Relaxed crystal structures

Cs2LiBiCl6 (Fm-3m), relaxed in r2SCAN+rVV10:
{"group": "Fm-3m", "cell": {"a": 10.5}, "sites": [["Cs", "8c", 0.25, 0.25, 0.25], ["Li", "4a", 0, 0, 0], ["Bi", "4b", 0.5, 0.5, 0.5], ["Cl", "24e", 0.2432, 0, 0]]}

Cs3BiCl6 (Fm-3m), relaxed in r2SCAN+rVV10:
{"group": "Fm-3m", "cell": {"a": 11.748}, "sites": [["Cs", "8c", 0.25, 0.25, 0.25], ["Cs", "4a", 0, 0, 0], ["Bi", "4b", 0.5, 0.5, 0.5], ["Cl", "24e", 0.2711, 0, 0]]}
